Relaxed structures from a DFT study of La in place of Hf at the 180° domain wall on (010) in polar orthorhombic (Pca21) Hf0.5Zr0.5O2

They can include metastable forms and reference structures, such as a clean host or a free molecule. Learned potentials proposed many of the starting structures, and made any amorphous part.

The defect with the wall at one place (Hf35LaO144Zr36, charge -1), relaxed in r2SCAN+rVV10:
216
Lattice="5.0325 5.3034 0 -5.0325 5.3034 0 -0.0003 -0.0012 45.9899" pbc="T T T"
O -1.284 1.595 -0.004
O 1.242 3.784 -0.001
O -3.819 6.371 0.041
O 1.213 6.371 0.042
O -1.284 6.898 -0.004
O 1.243 9.088 -0.001
O -1.244 4.181 0.065
O 3.788 4.181 0.065
Hf 0.027 2.593 1.227
Hf 0.027 7.897 1.227
Zr -2.439 5.421 1.257
Zr 2.594 5.421 1.257
O -0.771 0.841 2.324
O 1.742 1.996 2.28
O -0.771 6.144 2.324
O 1.742 7.3 2.28
O -0.816 3.518 2.837
O -0.816 8.821 2.837
O -3.337 4.614 2.884
O 1.695 4.614 2.884
Zr -2.526 2.841 3.92
Zr 2.507 2.841 3.92
Hf -0.013 5.207 3.941
Hf -0.013 10.51 3.941
O -1.246 1.514 4.965
O -3.777 6.54 4.963
O 1.256 6.54 4.963
O -1.246 6.817 4.965
O 1.255 3.894 5.295
O -1.245 4.158 5.297
O 3.787 4.158 5.297
O 1.255 9.198 5.295
Hf 0.005 2.543 6.319
Zr -2.51 5.508 6.325
Zr 2.523 5.508 6.325
Hf 0.005 7.847 6.319
O 1.792 2.008 7.324
O 1.792 7.311 7.324
O -0.714 0.792 7.351
O -0.714 6.096 7.351
O -0.713 3.445 7.992
O -3.239 4.658 8.019
O 1.793 4.658 8.019
O -0.713 8.749 7.992
Zr -2.506 2.855 9.02
Zr 2.526 2.855 9.02
Hf 0.008 5.196 9.026
Hf 0.008 10.499 9.026
O -1.237 1.507 10.046
O -3.769 6.546 10.047
O 1.263 6.546 10.047
O -1.237 6.81 10.045
O 1.26 3.889 10.379
O -1.241 4.165 10.377
O 3.791 4.165 10.377
O 1.26 9.193 10.379
Hf -0.004 2.554 11.405
Zr -2.517 5.494 11.425
Zr 2.516 5.494 11.425
Hf -0.004 7.858 11.405
O -0.803 0.865 12.505
O 1.709 1.964 12.459
O -0.803 6.168 12.504
O 1.708 7.267 12.459
O -0.756 3.493 13.02
O -0.757 8.797 13.019
O -3.277 4.647 13.062
O 1.756 4.647 13.062
Zr -2.423 2.769 14.089
Zr 2.609 2.769 14.089
Hf 0.043 5.248 14.118
Hf 0.044 10.551 14.118
O -1.221 1.531 15.277
O 1.23 3.723 15.302
O -1.268 4.248 15.346
O 3.765 4.248 15.345
O -3.766 6.438 15.341
O 1.266 6.438 15.341
O -1.22 6.835 15.275
O 1.23 9.026 15.301
Hf -0.054 2.716 16.56
Zr -2.627 5.195 16.598
Zr 2.406 5.195 16.598
Hf -0.054 8.018 16.559
O -1.766 3.315 17.583
O 0.748 4.461 17.633
O -1.766 8.618 17.581
O 0.745 9.766 17.628
O 0.841 1.771 18.12
O 0.843 7.074 18.119
O -1.671 6.013 18.173
O 3.362 6.012 18.174
Hf 0.018 0.102 19.273
Hf 0.017 5.407 19.275
Zr -2.5 7.77 19.252
Zr 2.534 7.766 19.252
O 1.24 3.794 20.266
O -1.263 4.074 20.259
O 3.768 4.073 20.255
O 1.24 9.095 20.254
O -1.232 1.408 20.6
O -3.763 6.461 20.591
O 1.271 6.455 20.593
O -1.232 6.715 20.594
Hf 0.005 2.769 21.648
Hf 0.005 8.077 21.647
Zr -2.519 5.101 21.656
Zr 2.522 5.099 21.661
O -1.802 3.288 22.604
O 0.712 4.524 22.648
O -1.801 8.587 22.608
O 0.686 9.853 22.609
O 0.727 1.869 23.304
O 3.26 5.933 23.347
O -1.764 5.952 23.33
O 0.747 7.159 23.285
Hf 0.049 0.108 24.375
Hf 0.038 5.443 24.35
Zr 2.571 7.74 24.35
Zr -2.492 7.753 24.357
O 1.293 9.128 25.197
O 1.283 3.851 25.339
O -1.211 4.033 25.307
O 3.808 4.018 25.338
O -1.205 1.369 25.738
O -3.722 6.5 25.676
O 1.284 6.521 25.709
O -1.213 6.698 25.703
Hf 0.023 2.809 26.733
Zr -2.434 5.097 26.715
Zr 2.512 5.098 26.736
Hf 0.044 8.095 26.705
O -4.229 4.534 27.459
O -1.777 3.307 27.735
O 0.632 4.639 27.673
O -1.706 8.712 27.802
O 0.818 2.044 28.373
O 2.959 6.027 28.448
O -1.849 5.953 28.489
O 0.592 7.314 28.519
La 0.007 0.027 29.4
Hf 0.007 5.44 29.472
Zr -2.485 7.756 29.512
Zr 2.503 7.757 29.502
O 1.221 3.873 30.454
O -1.251 4.049 30.49
O 3.693 3.909 30.652
O 1.314 9.024 30.671
O -1.326 1.439 30.95
O 1.228 6.449 30.871
O -1.227 6.633 30.884
O -3.71 6.614 31.005
Hf 0.008 2.779 31.857
Zr -2.511 5.092 31.898
Zr 2.488 5.099 31.897
Hf -0.023 8.031 31.918
O -1.78 3.323 32.936
O 0.699 4.526 32.918
O 0.686 9.837 32.94
O -1.802 8.598 32.98
O 0.648 1.897 33.637
O -1.815 5.943 33.636
O 3.192 5.935 33.646
O 0.7 7.166 33.616
Hf -0.028 0.123 34.594
Hf -0.016 5.418 34.606
Zr -2.553 7.739 34.608
Zr 2.514 7.75 34.591
O 1.238 3.827 35.639
O -1.257 4.046 35.645
O 1.245 9.119 35.633
O 3.774 4.049 35.655
O -1.289 1.401 36.01
O -3.822 6.46 36.014
O 1.214 6.465 36.006
O -1.283 6.693 36.004
Hf -0.018 2.767 36.978
Zr -2.537 5.095 36.981
Zr 2.498 5.101 36.981
Hf -0.016 8.071 36.97
O -1.809 3.298 38.009
O 0.697 4.509 38.036
O -1.812 8.599 38.008
O 0.698 9.81 38.036
O 0.671 1.871 38.691
O -1.835 5.939 38.715
O 3.2 5.939 38.716
O 0.673 7.174 38.687
Hf -0.034 0.112 39.685
Hf -0.036 5.417 39.684
Zr -2.554 7.749 39.677
Zr 2.478 7.748 39.678
O 1.23 3.8 40.738
O -1.271 4.061 40.738
O 3.762 4.061 40.738
O 1.23 9.103 40.739
O -1.299 1.419 41.071
O -3.829 6.437 41.069
O 1.203 6.438 41.068
O -1.299 6.723 41.071
Hf -0.017 2.749 42.061
Zr -2.535 5.114 42.084
Zr 2.497 5.114 42.084
Hf -0.017 8.053 42.062
O -1.705 3.356 43.158
O 0.808 4.419 43.211
O -1.705 8.66 43.158
O 0.808 9.722 43.211
O 0.724 1.806 43.7
O -1.788 5.963 43.748
O 3.244 5.962 43.749
O 0.724 7.11 43.7
Zr 2.383 2.539 44.739
Zr 2.383 7.842 44.739
Hf -0.076 5.365 44.776
Hf 4.956 5.365 44.776

The defect with the wall at one place (Hf35LaO144Zr36, charge -1), relaxed in r2SCAN+rVV10:
216
Lattice="5.0325 5.3034 0 -5.0325 5.3034 0 -0.0003 -0.0012 45.9899" pbc="T T T"
Hf 0.009 2.585 1.209
Zr -2.452 5.408 1.246
Zr 2.581 5.408 1.245
Hf 0.009 7.888 1.21
O 1.719 1.983 2.23
O 1.719 7.286 2.233
O -0.792 0.836 2.277
O -0.795 6.142 2.281
O -0.89 3.53 2.766
O -3.408 4.59 2.822
O 1.625 4.588 2.82
O -0.888 8.833 2.768
Zr -2.58 2.837 3.901
Zr 2.454 2.833 3.9
Hf -0.063 5.196 3.923
Hf -0.064 10.501 3.921
O -1.286 1.508 4.903
O -3.814 6.529 4.903
O 1.217 6.529 4.908
O -1.286 6.81 4.915
O 1.185 3.888 5.242
O -1.317 4.149 5.241
O 3.716 4.142 5.239
O 1.186 9.195 5.249
Hf -0.05 2.526 6.296
Zr -2.568 5.504 6.309
Zr 2.474 5.502 6.305
Hf -0.051 7.834 6.296
O 1.755 2.016 7.256
O -0.758 6.079 7.297
O 4.3 6.054 7.258
O 1.756 7.315 7.253
O -0.793 3.445 7.934
O -3.306 4.671 7.996
O 1.718 4.651 7.979
O -0.773 8.735 7.952
Zr -2.617 2.863 8.999
Zr 2.446 2.851 9.005
Hf -0.084 5.161 8.999
Hf -0.094 10.495 9.024
O -1.34 1.475 9.847
O 1.179 1.282 9.987
O 1.165 6.571 9.956
O -1.329 6.753 9.988
O 3.677 4.103 10.325
O 1.168 3.906 10.352
O -1.329 4.083 10.358
O 1.16 9.234 10.387
Hf -0.088 2.509 11.354
Zr -2.557 5.505 11.385
Zr 2.39 5.508 11.363
Hf -0.068 7.794 11.382
O 4.186 6.068 12.108
O -0.677 5.964 12.322
O 1.733 7.297 12.383
O 1.663 1.893 12.451
O -0.86 8.559 13.022
O -3.002 4.577 13.098
O 1.806 4.651 13.137
O -0.636 3.29 13.168
La 4.982 5.273 14.049
Hf -0.051 5.164 14.121
Zr -2.548 2.847 14.151
Zr 2.442 2.847 14.161
O 1.207 6.554 15.139
O -1.265 6.73 15.103
O 1.296 1.391 15.301
O -1.358 1.58 15.321
O 1.183 3.971 15.533
O -1.272 4.154 15.519
O 1.282 9.164 15.599
O 3.666 3.989 15.655
Zr -2.532 5.504 16.546
Zr 2.467 5.511 16.546
Hf -0.052 7.825 16.506
Hf -0.021 2.573 16.566
O 1.757 2.005 17.629
O -0.744 6.077 17.567
O 4.302 6.07 17.588
O 1.736 7.28 17.585
O -0.745 3.438 18.265
O -3.236 4.668 18.295
O 1.77 4.66 18.285
O -0.692 8.706 18.286
Zr -2.558 2.853 19.24
Hf -0.017 10.48 19.243
Zr 2.508 2.864 19.257
Hf -0.028 5.186 19.256
O -1.289 1.485 20.282
O -3.819 6.555 20.304
O 1.213 6.558 20.294
O -1.282 6.777 20.288
O 1.238 3.91 20.652
O -1.259 4.138 20.655
O 3.778 4.144 20.663
O 1.244 9.202 20.658
Hf -0.029 2.532 21.619
Zr -2.543 5.502 21.63
Zr 2.493 5.509 21.63
Hf -0.027 7.837 21.627
O -0.743 0.793 22.685
O 1.767 2.004 22.656
O -0.741 6.095 22.685
O 1.764 7.306 22.657
O -0.718 3.429 23.336
O -0.716 8.732 23.34
O -3.245 4.664 23.365
O 1.79 4.665 23.364
Zr -2.523 2.855 24.327
Zr 2.508 2.854 24.326
Hf -0.009 5.186 24.333
Hf -0.011 10.492 24.335
O -1.275 1.5 25.387
O -3.807 6.543 25.387
O 1.226 6.543 25.387
O -1.275 6.803 25.387
O 1.253 3.88 25.719
O -1.249 4.165 25.717
O 3.784 4.166 25.718
O 1.253 9.184 25.72
Hf -0.028 2.551 26.711
Zr -2.543 5.489 26.733
Zr 2.489 5.489 26.733
Hf -0.029 7.854 26.711
O 1.659 1.943 27.806
O 1.659 7.247 27.806
O -0.854 6.184 27.859
O 4.178 6.184 27.859
O -0.77 3.493 28.349
O -0.77 8.796 28.349
O -3.29 4.64 28.397
O 1.742 4.64 28.397
Zr -2.43 2.761 29.388
Zr 2.603 2.761 29.388
Hf 0.031 5.238 29.424
Hf 0.031 10.542 29.424
O -1.289 1.518 30.638
O 1.238 3.707 30.635
O -1.288 6.821 30.638
O 1.238 9.011 30.635
O -1.26 4.234 30.68
O 3.773 4.234 30.68
O -3.833 6.424 30.702
O 1.199 6.424 30.702
Hf -0.074 2.709 31.866
Zr -2.639 5.184 31.896
Zr 2.393 5.184 31.896
Hf -0.074 8.012 31.866
O -1.788 3.307 32.919
O -1.789 8.61 32.919
O 0.724 4.462 32.962
O 0.724 9.765 32.962
O 0.77 1.784 33.475
O -1.741 5.992 33.522
O 3.291 5.992 33.522
O 0.77 7.088 33.475
Hf -0.033 0.095 34.58
Hf -0.033 5.399 34.58
Zr -2.552 7.764 34.559
Zr 2.48 7.764 34.559
O 1.2 3.789 35.604
O -1.302 4.066 35.601
O 3.731 4.066 35.601
O 1.2 9.092 35.604
O -1.301 1.408 35.934
O -3.833 6.448 35.935
O 1.199 6.448 35.935
O -1.301 6.711 35.934
Hf -0.051 2.759 36.958
Zr -2.569 5.098 36.964
Zr 2.464 5.098 36.964
Hf -0.051 8.063 36.958
O -1.839 3.295 37.962
O 0.667 4.51 37.989
O -1.839 8.598 37.962
O 0.668 9.813 37.989
O 0.667 1.857 38.63
O 0.667 7.16 38.63
O -1.839 5.947 38.657
O 3.193 5.947 38.657
Hf -0.054 0.106 39.665
Hf -0.054 5.41 39.665
Zr -2.572 7.751 39.659
Zr 2.46 7.751 39.659
O 1.191 3.795 40.684
O -1.309 4.06 40.685
O 3.723 4.06 40.685
O 1.191 9.099 40.684
O -1.306 1.413 41.017
O -3.837 6.441 41.015
O 1.196 6.441 41.015
O -1.306 6.716 41.017
Hf -0.042 2.747 42.044
Hf -0.043 8.051 42.044
Zr -2.561 5.111 42.063
Zr 2.471 5.111 42.063
O -1.755 3.338 43.097
O 0.757 4.438 43.142
O -1.755 8.642 43.097
O 0.757 9.741 43.143
O 0.711 1.81 43.658
O -1.801 5.959 43.7
O 3.231 5.959 43.7
O 0.71 7.113 43.658
Zr 2.379 2.532 44.728
Zr 2.378 7.836 44.728
Hf -0.09 5.358 44.756
Hf 4.942 5.358 44.756
O -1.276 1.578 45.94
O 1.174 3.769 45.916
O -1.276 6.881 45.941
O 1.174 9.072 45.917
O -1.314 4.166 45.975
O 3.718 4.166 45.975
O -3.81 6.355 45.983
O 1.222 6.356 45.984

The defect with the wall at one place (Hf35LaO144Zr36, charge -1), relaxed in r2SCAN+rVV10:
216
Lattice="5.0325 5.3034 0 -5.0325 5.3034 0 -0.0003 -0.0012 45.9899" pbc="T T T"
O -1.247 4.176 0.033
O 3.786 4.176 0.033
O -3.792 6.369 0.022
O 1.241 6.369 0.022
Hf 0.047 2.592 1.218
Hf 0.047 7.895 1.218
Zr -2.418 5.419 1.25
Zr 2.615 5.419 1.251
O -0.752 0.841 2.305
O 1.761 1.995 2.26
O -0.752 6.145 2.305
O 1.761 7.298 2.26
O -0.812 3.524 2.81
O -0.812 8.828 2.81
O -3.332 4.607 2.858
O 1.7 4.607 2.858
Zr -2.513 2.84 3.91
Zr 2.519 2.84 3.91
Hf 0 5.206 3.932
Hf 0 10.51 3.932
O -1.226 1.515 4.943
O -3.757 6.537 4.941
O 1.275 6.537 4.941
O -1.226 6.818 4.943
O 1.263 3.893 5.272
O -1.237 4.156 5.273
O 3.795 4.156 5.273
O 1.263 9.197 5.272
Hf 0.019 2.541 6.31
Zr -2.495 5.507 6.317
Zr 2.538 5.507 6.317
Hf 0.019 7.845 6.309
O -0.697 0.789 7.328
O 1.809 2.008 7.301
O -0.697 6.092 7.328
O 1.809 7.311 7.302
O -0.704 3.446 7.97
O -3.23 4.655 7.996
O 1.802 4.655 7.996
O -0.704 8.75 7.969
Zr -2.494 2.852 9.011
Zr 2.537 2.853 9.011
Hf 0.02 5.195 9.017
Hf 0.019 10.498 9.017
O -1.219 1.506 10.024
O -3.752 6.544 10.023
O 1.281 6.543 10.024
O -1.219 6.81 10.021
O 1.266 3.89 10.357
O -1.235 4.161 10.356
O 3.797 4.162 10.355
O 1.266 9.192 10.356
Hf 0.01 2.553 11.396
Zr -2.504 5.494 11.414
Zr 2.527 5.492 11.416
Hf 0.008 7.857 11.396
O 1.729 1.967 12.433
O 1.727 7.269 12.436
O -0.786 0.859 12.482
O -0.783 6.159 12.477
O -0.747 3.49 13.003
O -3.271 4.643 13.036
O 1.761 4.644 13.042
O -0.751 8.794 12.999
Zr -2.416 2.766 14.081
Zr 2.61 2.77 14.084
Hf 0.051 5.252 14.11
Hf 0.052 10.549 14.107
O -1.191 6.843 15.247
O -1.194 1.535 15.259
O 1.228 3.729 15.289
O -1.272 4.256 15.325
O 3.759 4.254 15.322
O -3.734 6.444 15.299
O 1.297 6.437 15.31
O 1.23 9.027 15.274
Hf -0.051 2.722 16.552
Zr -2.629 5.199 16.589
Zr 2.412 5.196 16.595
Hf -0.047 8.028 16.551
O -1.769 3.315 17.554
O 0.754 4.458 17.628
O -1.766 8.612 17.557
O 0.722 9.794 17.572
O 0.847 1.77 18.098
O 0.866 7.063 18.086
O -1.658 6.015 18.162
O 3.368 5.995 18.18
Zr -2.497 7.773 19.245
Zr 2.568 7.755 19.241
Hf 0.044 0.09 19.28
Hf 0.034 5.428 19.259
O 1.267 9.092 20.119
O -1.231 4.062 20.228
O 1.265 3.823 20.266
O 3.787 4.046 20.26
O -1.215 1.39 20.625
O -3.732 6.481 20.552
O 1.271 6.501 20.595
O -1.225 6.72 20.593
Hf 0.002 2.809 21.649
Zr -2.451 5.112 21.628
Zr 2.496 5.103 21.648
Hf 0.029 8.094 21.619
O -4.237 4.536 22.373
O 0.632 4.639 22.594
O -1.782 3.32 22.654
O -1.708 8.72 22.724
O 0.823 2.035 23.269
O 2.968 6.042 23.346
O -1.846 5.963 23.393
O 0.595 7.311 23.424
La -0.002 0.028 24.311
Hf -0.002 5.44 24.385
Zr -2.492 7.761 24.425
Zr 2.497 7.761 24.413
O 1.211 3.871 25.364
O -1.261 4.054 25.403
O 3.684 3.914 25.567
O 1.305 9.025 25.583
O 1.222 6.449 25.779
O -1.234 6.638 25.793
O -1.334 1.443 25.86
O -3.718 6.614 25.914
Hf 0 2.78 26.769
Zr -2.52 5.095 26.81
Zr 2.48 5.102 26.811
Hf -0.031 8.032 26.83
O -1.787 3.324 27.847
O 0.692 4.528 27.829
O -1.809 8.599 27.891
O 0.679 9.839 27.851
O 0.644 1.899 28.548
O -1.819 5.945 28.547
O 0.697 7.167 28.527
O 3.188 5.936 28.557
Hf -0.03 0.125 29.507
Hf -0.02 5.42 29.519
Zr -2.556 7.74 29.521
Zr 2.511 7.751 29.503
O 1.234 3.83 30.547
O 1.241 9.122 30.542
O -1.261 4.045 30.553
O 3.771 4.048 30.563
O -1.29 1.399 30.921
O -3.824 6.464 30.927
O 1.213 6.47 30.918
O -1.284 6.691 30.916
Hf -0.021 2.77 31.889
Zr -2.54 5.094 31.891
Zr 2.495 5.101 31.892
Hf -0.019 8.075 31.881
O -1.824 3.291 32.909
O 0.681 4.519 32.936
O -1.827 8.592 32.907
O 0.682 9.82 32.936
O 0.665 1.878 33.607
O -1.84 5.934 33.633
O 3.195 5.935 33.634
O 0.668 7.181 33.604
Hf -0.025 0.12 34.599
Hf -0.026 5.425 34.598
Zr -2.543 7.744 34.59
Zr 2.489 7.743 34.591
O 1.234 3.82 35.623
O -1.267 4.041 35.621
O 3.765 4.041 35.622
O 1.234 9.123 35.623
O -1.286 1.393 35.992
O -3.817 6.467 35.991
O 1.216 6.468 35.99
O -1.285 6.697 35.991
Hf -0.02 2.768 36.967
Zr -2.537 5.096 36.973
Zr 2.495 5.096 36.972
Hf -0.02 8.072 36.967
O -1.816 3.297 37.987
O 0.689 4.515 38.013
O -1.816 8.601 37.987
O 0.69 9.818 38.014
O 0.674 1.873 38.671
O -1.831 5.941 38.697
O 3.201 5.94 38.697
O 0.674 7.176 38.671
Hf -0.031 0.115 39.677
Hf -0.03 5.418 39.677
Zr -2.549 7.75 39.67
Zr 2.484 7.75 39.67
O 1.23 3.803 40.715
O -1.271 4.06 40.716
O 3.762 4.06 40.716
O 1.23 9.107 40.715
O -3.817 6.443 41.048
O 1.215 6.443 41.049
O -1.287 1.418 41.051
O -1.287 6.721 41.051
Hf -0.01 2.752 42.053
Zr -2.529 5.116 42.075
Zr 2.504 5.115 42.075
Hf -0.01 8.055 42.053
O -1.71 3.35 43.13
O -1.71 8.653 43.13
O 0.802 4.431 43.18
O 0.802 9.735 43.18
O 0.737 1.813 43.685
O -1.776 5.96 43.731
O 3.257 5.96 43.731
O 0.737 7.117 43.685
Zr 2.404 2.537 44.734
Zr 2.404 7.841 44.734
Hf -0.06 0.062 44.767
Hf -0.06 5.366 44.767
O -1.257 1.589 45.967
O 1.24 3.781 45.958
O -1.257 6.893 45.967
O 1.24 9.085 45.959

The defect with the wall at one place (Hf35LaO144Zr36, charge -1), relaxed in r2SCAN+rVV10:
216
Lattice="5.0325 5.3034 0 -5.0325 5.3034 0 -0.0003 -0.0012 45.9899" pbc="T T T"
O -1.253 1.568 0.003
O 1.269 3.751 0.05
O -1.253 6.872 0.003
O 1.269 9.055 0.05
Hf 0.1 2.499 1.233
Zr -2.429 5.337 1.225
Zr 2.603 5.337 1.225
Hf 0.1 7.802 1.233
O -0.715 6.005 2.278
O 4.318 6.005 2.278
O -3.247 7.161 2.269
O 1.785 7.161 2.269
O -0.784 3.396 2.808
O -0.784 8.7 2.808
O -3.294 4.479 2.852
O 1.739 4.479 2.852
Zr -2.479 2.72 3.914
Zr 2.553 2.72 3.914
Hf 0.031 5.084 3.911
Hf 0.031 10.388 3.911
O -1.19 1.38 4.926
O -3.721 6.408 4.927
O 1.312 6.408 4.927
O -1.19 6.683 4.926
O 1.299 3.766 5.268
O -1.199 4.02 5.261
O 1.299 9.07 5.268
O -1.199 9.324 5.261
Hf 0.063 2.396 6.291
Zr -2.456 5.37 6.302
Zr 2.577 5.37 6.302
Hf 0.063 7.699 6.291
O -0.638 5.936 7.301
O 4.394 5.936 7.301
O -3.167 7.174 7.276
O 1.865 7.174 7.276
O -0.65 3.29 7.96
O -3.173 4.509 7.988
O 1.859 4.509 7.988
O -0.651 8.594 7.959
Zr -2.45 2.703 8.997
Hf 0.061 5.031 8.997
Zr -2.451 8.007 8.997
Hf 0.061 10.335 8.997
O -1.173 1.325 9.979
O -3.703 6.4 9.977
O 1.33 6.4 9.977
O -1.172 6.628 9.978
O 1.312 3.751 10.347
O -1.186 3.971 10.348
O 1.312 9.054 10.346
O -1.186 9.276 10.346
Hf 0.076 2.361 11.361
Zr -2.443 5.345 11.373
Zr 2.588 5.345 11.373
Hf 0.075 7.663 11.361
O -3.147 7.147 12.334
O 1.883 7.145 12.338
O -0.62 5.904 12.364
O 4.41 5.907 12.364
O -0.626 3.255 13.03
O -3.149 4.478 13.048
O -0.632 8.561 13.023
O 1.883 4.48 13.052
Zr -2.424 2.663 14.071
Hf 0.082 5.001 14.07
Zr -2.428 7.971 14.069
Hf 0.082 10.299 14.063
O -3.685 6.361 15.033
O 1.354 6.355 15.048
O -1.148 1.3 15.074
O -1.142 6.611 15.063
O 1.327 3.706 15.395
O -1.166 3.956 15.417
O 1.323 9.001 15.381
O -1.166 9.26 15.412
Zr -2.443 5.32 16.433
Zr 2.597 5.31 16.441
Hf 0.097 2.346 16.463
Hf 0.089 7.658 16.465
O -3.183 7.069 17.42
O -0.708 5.926 17.512
O 4.326 5.927 17.523
O 1.827 7.038 17.45
O -3.206 4.345 17.999
O 1.832 4.356 18.047
O -0.639 3.216 18.107
O -0.674 8.515 18.094
Hf 0.178 5 19.068
Hf 0.189 10.289 19.091
Zr -2.408 2.594 19.175
Zr -2.435 7.929 19.197
O -3.598 6.301 20.006
O 1.37 6.293 20.098
O -1.287 4.29 20.322
O 3.732 4.261 20.323
O 1.246 8.855 20.326
O 1.247 3.629 20.462
O -1.23 1.61 20.614
O -1.256 6.946 20.657
Zr 2.429 5.323 21.6
Zr -2.531 5.38 21.599
Hf -0.232 3.002 21.782
Hf -0.164 8.294 21.753
O -4.374 4.871 22.267
O 0.587 4.905 22.607
O -1.884 3.668 22.784
O 3.272 3.718 22.845
O 3.004 6.372 23.243
O 0.809 2.216 23.253
O -1.868 6.244 23.383
O 0.573 7.534 23.468
La -0.07 0.195 24.293
Hf -0.083 5.625 24.4
Zr 2.476 2.649 24.473
Zr 2.447 7.946 24.47
O 1.137 4.049 25.388
O -1.323 4.244 25.449
O 3.627 4.105 25.606
O 1.239 9.214 25.615
O 1.169 6.619 25.79
O -1.293 6.823 25.826
O 1.251 1.484 25.928
O -1.384 1.608 25.875
Hf -0.058 2.948 26.801
Zr -2.588 5.275 26.837
Zr 2.42 5.274 26.838
Hf -0.086 8.211 26.861
O -1.846 3.482 27.869
O 3.169 3.457 27.919
O -4.404 4.696 27.886
O 0.641 4.687 27.857
O 0.647 7.322 28.546
O 0.595 2.055 28.571
O -1.869 6.1 28.576
O 3.142 6.095 28.58
Hf -0.08 0.28 29.539
Zr 2.432 2.588 29.546
Hf -0.069 5.573 29.545
Zr 2.464 7.904 29.524
O 1.188 3.977 30.567
O -1.305 4.189 30.573
O 3.727 4.192 30.584
O 1.195 9.268 30.563
O 1.165 1.307 30.95
O -1.336 1.543 30.944
O 1.169 6.615 30.938
O -1.329 6.835 30.94
Hf -0.062 2.909 31.912
Zr -2.583 5.232 31.909
Zr 2.45 5.24 31.909
Hf -0.059 8.212 31.904
O -1.867 3.423 32.925
O 3.162 3.421 32.924
O -4.389 4.65 32.953
O 0.641 4.652 32.952
O 0.626 2.008 33.626
O 0.629 7.31 33.622
O -1.876 6.059 33.65
O 3.159 6.06 33.651
Hf -0.058 0.243 34.618
Hf -0.06 5.548 34.617
Zr -2.573 7.864 34.605
Zr 2.459 7.863 34.606
O 1.204 3.937 35.633
O -1.295 4.154 35.633
O 3.738 4.154 35.633
O 1.204 9.24 35.634
O 1.188 1.279 36.004
O -1.315 1.505 36.006
O 1.188 6.583 36.003
O -1.315 6.809 36.006
Hf -0.044 2.875 36.98
Zr -2.565 5.204 36.98
Zr 2.467 5.204 36.98
Hf -0.044 8.179 36.981
O -1.843 3.398 37.993
O 3.189 3.398 37.993
O -4.366 4.616 38.021
O 0.667 4.617 38.021
O 0.651 1.971 38.681
O -1.851 6.035 38.706
O 3.181 6.035 38.706
O 0.652 7.275 38.68
Hf -0.049 0.208 39.686
Hf -0.049 5.511 39.686
Zr -2.562 7.84 39.675
Zr 2.471 7.84 39.675
O 1.215 3.887 40.72
O -1.282 4.14 40.714
O 3.75 4.14 40.714
O 1.215 9.19 40.72
O -1.299 1.5 41.054
O -3.829 6.526 41.055
O 1.204 6.526 41.055
O -1.299 6.803 41.054
Hf -0.016 2.822 42.067
Zr -2.538 5.186 42.063
Zr 2.494 5.187 42.063
Hf -0.016 8.126 42.067
O -1.721 3.43 43.131
O -1.721 8.733 43.131
O -4.231 4.508 43.175
O 0.802 4.508 43.175
O 0.729 1.901 43.702
O -1.771 6.05 43.711
O 3.261 6.05 43.711
O 0.729 7.204 43.702
Hf -0.088 0.104 44.743
Hf -0.088 5.408 44.743
Zr -2.59 7.872 44.752
Zr 2.442 7.872 44.752
O -1.249 4.154 45.934
O 3.783 4.154 45.934
O -3.769 6.337 45.977
O 1.264 6.337 45.977
